Relaxed surfaces of AlNbMnFe (F-43m)

Miller indices refer to the conventional cell with roughly a = 6.0 Å. A slab's termination, or an adsorbate's site, needn't be the most stable one. Unless it was free, the lattice is the bulk crystal's, which may come from another functional.

A (110) slab (5 Al, 5 Fe, 5 Mn and 5 Nb atoms, net moment 23.9 μB), relaxed in r2SCAN:
20
Lattice="4.3452 0 0 0 6.1451 0 0 0 23.4704" pbc="T T F"
Mn 2.173 1.548 7.334
Nb 0 3.12 7.432
Al 0 6.144 7.46
Fe 2.173 4.589 7.555
Mn 0 4.557 9.529
Nb 2.173 0.009 9.556
Fe 0 1.575 9.554
Al 2.173 3.046 9.594
Mn 2.173 1.519 11.735
Nb 0 3.066 11.735
Fe 2.173 4.628 11.735
Al 0 6.133 11.735
Nb 2.173 0.009 13.914
Fe 0 1.575 13.916
Al 2.173 3.046 13.877
Mn 0 4.557 13.941
Fe 2.173 4.589 15.915
Nb 0 3.12 16.038
Al 0 6.144 16.011
Mn 2.173 1.548 16.137

A (111) slab (3 Al, 3 Fe, 3 Mn and 3 Nb atoms, net moment 13.8 μB), relaxed in r2SCAN with the first 4 atoms held:
12
Lattice="4.3452 0 0 -2.1726 3.7631 0 0 0 24.5366" pbc="T T F"
Mn 0 0 10.938
Al 0 2.509 11.825
Fe 2.173 1.254 12.712
Nb 0 0 13.599
Mn 2.173 1.254 7.439
Al 0 0 8.347
Fe 0 2.509 9.043
Nb 2.173 1.254 10.02
Mn 0 2.509 14.551
Al 2.173 1.254 15.42
Fe 0 0 16.121
Nb 0 2.509 16.968

A (100) slab (4 Al, 4 Fe, 4 Mn and 4 Nb atoms, net moment 20.7 μB), relaxed in r2SCAN with the first 8 atoms held:
16
Lattice="4.3452 0 0 0 4.3452 0 0 0 25.5339" pbc="T T F"
Mn 2.173 0 10.463
Fe 0 2.173 10.463
Al 0 0 11.999
Nb 2.173 2.173 11.999
Fe 2.173 0 13.535
Mn 0 2.173 13.535
Nb 0 0 15.071
Al 2.173 2.173 15.071
Mn 0 2.173 7.249
Fe 2.173 0 7.495
Nb 0 0 8.91
Al 2.173 2.173 8.936
Mn 2.173 0 16.641
Fe 0 2.173 16.654
Al 0 0 18.092
Nb 2.173 2.173 18.078

A (331) slab (8 Al, 8 Fe, 8 Mn and 8 Nb atoms, net moment 38.1 μB), relaxed in r2SCAN with the first 12 atoms held:
32
Lattice="4.3452 0 0 2.1726 9.4702 0 0 0 25.7057" pbc="T T F"
Fe 2.173 5.483 10.914
Nb 4.345 3.987 11.267
Mn 2.173 2.492 11.619
Al 4.345 0.997 11.972
Fe 4.345 8.972 12.324
Nb 2.173 7.476 12.677
Mn 4.345 5.981 13.029
Al 2.173 4.486 13.382
Fe 4.345 2.991 13.734
Nb 2.173 1.495 14.086
Mn 0 0 14.439
Al 4.345 7.975 14.791
Mn 2.173 1.496 7.481
Al 2.173 9.41 7.862
Fe 4.345 7.981 8.276
Nb 2.173 6.53 8.507
Mn 4.345 4.953 8.708
Al 2.173 3.522 9.204
Fe 4.345 2.049 9.39
Nb 2.173 0.502 9.859
Mn 2.173 8.403 10.232
Al 4.345 6.935 10.592
Fe 2.173 6.554 15.167
Nb 4.345 5.005 15.484
Mn 2.173 3.444 15.884
Al 4.345 1.945 16.206
Fe 2.173 0.48 16.442
Nb 2.173 8.557 16.874
Mn 4.345 6.988 17.302
Al 2.173 5.451 17.538
Fe 4.345 3.938 17.735
Nb 2.173 2.441 18.092

A (311) slab (12 Al, 12 Fe, 12 Mn and 12 Nb atoms, net moment 60.4 μB), relaxed in r2SCAN with the first 18 atoms held:
48
Lattice="4.3452 0 0 0 14.4114 0 0 0 25.8968" pbc="T T F"
Nb 2.173 1.965 11.096
Nb 0 9.171 11.096
Fe 0 6.551 11.559
Fe 2.173 13.756 11.559
Al 0 3.93 12.022
Al 2.173 11.136 12.022
Mn 0 1.31 12.485
Mn 2.173 8.516 12.485
Nb 2.173 5.896 12.948
Nb 0 13.101 12.948
Fe 2.173 3.275 13.412
Fe 0 10.481 13.412
Al 2.173 0.655 13.875
Al 0 7.861 13.875
Mn 0 5.241 14.338
Mn 2.173 12.446 14.338
Nb 0 2.62 14.801
Nb 2.173 9.826 14.801
Nb 0 1.434 7.602
Fe 2.173 5.84 8.046
Fe 0 13.236 7.951
Al 2.173 3.251 8.389
Al 0 10.563 8.435
Mn 0 7.842 8.637
Mn 2.173 0.56 8.687
Nb 0 5.156 9.209
Nb 2.173 12.41 9.193
Fe 0 2.547 9.739
Fe 2.173 9.833 9.733
Al 0 0.017 10.206
Al 2.173 7.236 10.177
Mn 2.173 4.615 10.638
Mn 0 11.83 10.672
Fe 2.173 7.142 15.226
Fe 0 0.011 15.258
Al 0 11.838 15.641
Al 2.173 4.557 15.719
Mn 2.173 1.954 16.172
Mn 0 9.361 16.423
Nb 0 6.606 16.635
Nb 2.173 13.772 16.652
Fe 2.173 11.16 17.013
Fe 0 4.001 17.145
Al 0 1.263 17.505
Al 2.173 8.436 17.466
Mn 2.173 5.747 18.087
Mn 0 12.759 18.094
Nb 2.173 3.049 18.273

A (210) slab (16 Al, 16 Fe, 16 Mn and 16 Nb atoms, net moment 78.8 μB), relaxed in r2SCAN:
64
Lattice="6.1451 0 0 0 13.7408 0 0 0 25.7726" pbc="T T F"
Al 6.11 0.044 7.538
Nb 3.035 0.122 7.533
Mn 1.488 5.037 8.037
Mn 4.527 11.722 8.025
Fe 1.602 11.834 8.218
Fe 4.651 4.786 8.334
Al 3.051 2.8 8.817
Nb 6.141 2.752 8.779
Nb 3.044 9.616 8.76
Al 6.137 9.683 8.79
Mn 4.664 7.456 9.199
Mn 1.57 0.694 9.459
Fe 4.555 0.675 9.457
Fe 1.535 7.588 9.506
Al 0.03 5.507 10.232
Nb 3.06 5.497 10.179
Al 3.094 12.395 10.193
Nb 6.135 12.358 10.165
Fe 1.494 3.397 10.848
Mn 4.65 3.44 10.827
Mn 1.611 10.278 10.751
Fe 4.55 10.31 10.784
Nb 3.076 1.391 11.519
Al 6.137 1.351 11.502
Al 3.122 8.22 11.463
Nb 6.138 8.251 11.461
Mn 1.553 6.234 12.248
Fe 1.539 13.063 12.215
Mn 4.603 13.051 12.224
Fe 4.615 6.207 12.253
Nb 0.009 4.146 12.903
Al 3.085 4.139 12.92
Al 0.013 10.976 12.853
Nb 3.082 10.969 12.87
Mn 1.53 2.063 13.549
Fe 1.542 8.908 13.519
Mn 4.625 8.881 13.524
Fe 4.611 2.051 13.557
Al 3.064 0.023 14.271
Al 0.05 6.895 14.31
Nb 3.066 6.864 14.311
Nb 0.003 13.724 14.254
Mn 1.577 11.675 14.946
Fe 4.567 11.718 14.924
Fe 1.478 4.805 14.988
Mn 4.684 4.837 15.022
Al 3.103 9.608 15.54
Al 0.022 2.719 15.58
Nb 3.063 2.757 15.608
Nb 6.133 9.618 15.594
Fe 1.483 0.699 16.316
Mn 4.643 0.68 16.314
Fe 4.608 7.527 16.267
Mn 1.592 7.659 16.573
Al 3.065 5.432 16.982
Nb 6.117 5.499 17.013
Al 6.124 12.315 16.956
Nb 3.069 12.363 16.994
Fe 1.578 10.329 17.439
Fe 4.674 3.28 17.554
Mn 1.454 3.393 17.747
Mn 4.561 10.078 17.736
Al 3.037 1.331 18.234
Nb 6.107 1.252 18.24
